Relaxed crystal structures

Sr3MnGe2O9 (P-3m1), relaxed in r2SCAN:
{"group": "P-3m1", "cell": {"a": 5.378, "c": 6.584}, "sites": [["Mn", "1a", 0, 0, 0], ["Ge", "2d", "1/3", "2/3", 0.3339], ["Sr", "1b", 0, 0, 0.5], ["Sr", "2d", "1/3", "2/3", 0.8356], ["O", "3f", 0.5, 0, 0.5], ["O", "6i", 0.1671, 0.3342, 0.1675]]}

Sr6Mn2TiGe3O18 (P-3m1), relaxed in r2SCAN:
{"group": "P-3m1", "cell": {"a": 5.397, "c": 13.225}, "sites": [["Ti", "1a", 0, 0, 0], ["Mn", "2d", "1/3", "2/3", 0.1686], ["Ge", "2d", "2/3", "1/3", 0.3344], ["Ge", "1b", 0, 0, 0.5], ["Sr", "2d", "2/3", "1/3", 0.0855], ["Sr", "2c", 0, 0, 0.2514], ["Sr", "2d", "1/3", "2/3", 0.4161], ["O", "6i", 0.1697, 0.3394, 0.0853], ["O", "6i", 0.5012, 0.0024, 0.2515], ["O", "6i", 0.8336, 0.6672, 0.4171]]}

Sr4Ca2Mn2TiGe3O18 (P-3), relaxed in r2SCAN:
{"group": "P-3", "cell": {"a": 5.376, "c": 13.094}, "sites": [["Ti", "1a", 0, 0, 0], ["Mn", "2d", "1/3", "2/3", 0.1691], ["Ge", "2d", "2/3", "1/3", 0.3336], ["Ge", "1b", 0, 0, 0.5], ["Sr", "2d", "2/3", "1/3", 0.0858], ["Ca", "2c", 0, 0, 0.2526], ["Sr", "2d", "1/3", "2/3", 0.4157], ["O", "6g", 0.195, 0.3379, 0.0866], ["O", "6g", 0.4525, 0.0025, 0.2515], ["O", "6g", 0.8641, 0.6695, 0.4155]]}

Sr6Cr2Ge3WO18 (P-3m1), relaxed in r2SCAN:
{"group": "P-3m1", "cell": {"a": 5.445, "c": 13.39}, "sites": [["W", "1a", 0, 0, 0], ["Cr", "2d", "1/3", "2/3", 0.173], ["Ge", "2d", "2/3", "1/3", 0.3355], ["Ge", "1b", 0, 0, 0.5], ["Sr", "2d", "2/3", "1/3", 0.095], ["Sr", "2c", 0, 0, 0.2594], ["Sr", "2d", "1/3", "2/3", 0.4175], ["O", "6i", 0.1651, 0.3302, 0.0826], ["O", "6i", 0.5046, 0.0092, 0.2535], ["O", "6i", 0.8339, 0.6678, 0.4181]]}

Sr6Cr2Ge3MoO18 (P-3m1), relaxed in r2SCAN:
{"group": "P-3m1", "cell": {"a": 5.439, "c": 13.366}, "sites": [["Mo", "1a", 0, 0, 0], ["Cr", "2d", "1/3", "2/3", 0.1722], ["Ge", "2d", "2/3", "1/3", 0.3353], ["Ge", "1b", 0, 0, 0.5], ["Sr", "2d", "2/3", "1/3", 0.0937], ["Sr", "2c", 0, 0, 0.2585], ["Sr", "2d", "1/3", "2/3", 0.4173], ["O", "6i", 0.1655, 0.331, 0.0827], ["O", "6i", 0.5044, 0.0088, 0.2532], ["O", "6i", 0.8339, 0.6678, 0.4179]]}

Sr6Mn2TiGe3O18 (P3m1), relaxed in r2SCAN:
{"group": "P3m1", "cell": {"a": 5.397, "c": 13.222}, "sites": [["Ti", "1a", 0, 0, -0.001], ["Mn", "1b", "1/3", "2/3", 0.1681], ["Mn", "1c", "2/3", "1/3", 0.3331], ["Ge", "1a", 0, 0, 0.4997], ["Ge", "1b", "1/3", "2/3", 0.6655], ["Ge", "1c", "2/3", "1/3", 0.831], ["Sr", "1c", "2/3", "1/3", 0.0872], ["Sr", "1a", 0, 0, 0.2522], ["Sr", "1b", "1/3", "2/3", 0.415], ["Sr", "1c", "2/3", "1/3", 0.5809], ["Sr", "1a", 0, 0, 0.7472], ["Sr", "1b", "1/3", "2/3", 0.9155], ["O", "3d", 0.1698, -0.1698, 0.0853], ["O", "3d", 0.5009, -0.5009, 0.251], ["O", "3d", 0.834, -0.834, 0.4171], ["O", "3d", 0.1667, -0.1667, 0.5826], ["O", "3d", 0.4994, -0.4994, 0.7486], ["O", "3d", 0.8305, -0.8305, 0.9142]]}

Sr6Mn2TiGe3O18 (P4mm), relaxed in r2SCAN:
{"group": "P4mm", "cell": {"a": 5.393, "c": 11.475}, "sites": [["Mn", "1a", 0, 0, 0.0008], ["Mn", "1b", 0.5, 0.5, 0], ["Ge", "1a", 0, 0, 0.3313], ["Ge", "1b", 0.5, 0.5, 0.3322], ["Ti", "1a", 0, 0, 0.6663], ["Ge", "1b", 0.5, 0.5, 0.6658], ["Sr", "2c", 0.5, 0, 0.165], ["Sr", "2c", 0.5, 0, 0.4966], ["Sr", "2c", 0.5, 0, 0.8371], ["O", "4d", 0.2498, 0.2498, 0.0004], ["O", "4d", 0.2502, 0.2502, 0.3323], ["O", "4d", 0.2547, 0.2547, 0.6665], ["O", "1a", 0, 0, 0.1674], ["O", "1a", 0, 0, 0.4954], ["O", "1a", 0, 0, 0.8369], ["O", "1b", 0.5, 0.5, 0.1667], ["O", "1b", 0.5, 0.5, 0.4974], ["O", "1b", 0.5, 0.5, 0.835]]}

NaGeTaO5 (C2/c), relaxed in SCAN:
{"group": "C2/c", "cell": {"a": 6.813, "b": 8.897, "c": 7.386, "beta": 114.76}, "sites": [["Na", "4e", 0, 0.8264, 0.25], ["Ta", "4b", 0, 0.5, 0], ["Ge", "4e", 0, 0.1827, 0.25], ["O", "4e", 0, 0.5668, 0.25], ["O", "8f", 0.1955, 0.0609, 0.4128], ["O", "8f", 0.0995, 0.2947, 0.1118]]}

Ba2Sr4Cr2Ge3WO18 (P-3m1), relaxed in r2SCAN:
{"group": "P-3m1", "cell": {"a": 5.496, "c": 13.494}, "sites": [["W", "1a", 0, 0, 0], ["Cr", "2d", "1/3", "2/3", 0.1758], ["Ge", "2d", "2/3", "1/3", 0.3374], ["Ge", "1b", 0, 0, 0.5], ["Ba", "2d", "2/3", "1/3", 0.0927], ["Sr", "2c", 0, 0, 0.2619], ["Sr", "2d", "1/3", "2/3", 0.4184], ["O", "6i", 0.1632, 0.3264, 0.0837], ["O", "6i", 0.5026, 0.0052, 0.2575], ["O", "6i", 0.834, 0.668, 0.4189]]}

Sr6Mn2TiGe3O18 (Pmmm), relaxed in r2SCAN:
{"group": "Pmmm", "cell": {"a": 5.399, "b": 16.192, "c": 3.822}, "sites": [["Ti", "1a", 0, 0, 0], ["Ge", "2o", 0.5, 0.168, 0], ["Mn", "2m", 0, 0.3346, 0], ["Ge", "1f", 0.5, 0.5, 0], ["Sr", "1d", 0.5, 0, 0.5], ["Sr", "2n", 0, 0.1707, 0.5], ["Sr", "2p", 0.5, 0.3342, 0.5], ["Sr", "1g", 0, 0.5, 0.5], ["O", "1c", 0, 0, 0.5], ["O", "2p", 0.5, 0.1684, 0.5], ["O", "2n", 0, 0.3344, 0.5], ["O", "1h", 0.5, 0.5, 0.5], ["O", "4y", 0.2554, 0.0857, 0], ["O", "4y", 0.2497, 0.251, 0], ["O", "4y", 0.2512, 0.4175, 0]]}

Sr6Mn2TiGe3O18 (Cmmm), relaxed in r2SCAN:
{"group": "Cmmm", "cell": {"a": 5.397, "b": 16.192, "c": 7.634}, "sites": [["Ti", "2a", 0, 0, 0], ["Mn", "4i", 0, 0.3325, 0], ["Ge", "2d", 0, 0, 0.5], ["Ge", "4j", 0, 0.3337, 0.5], ["Sr", "4l", 0, 0.5, 0.2514], ["Sr", "8n", 0, 0.1684, 0.2496], ["O", "4e", 0.25, 0.25, 0], ["O", "8p", 0.2544, 0.0849, 0], ["O", "4f", 0.25, 0.25, 0.5], ["O", "8q", 0.2511, 0.0837, 0.5], ["O", "4k", 0, 0, 0.2561], ["O", "8n", 0, 0.3329, 0.251]]}
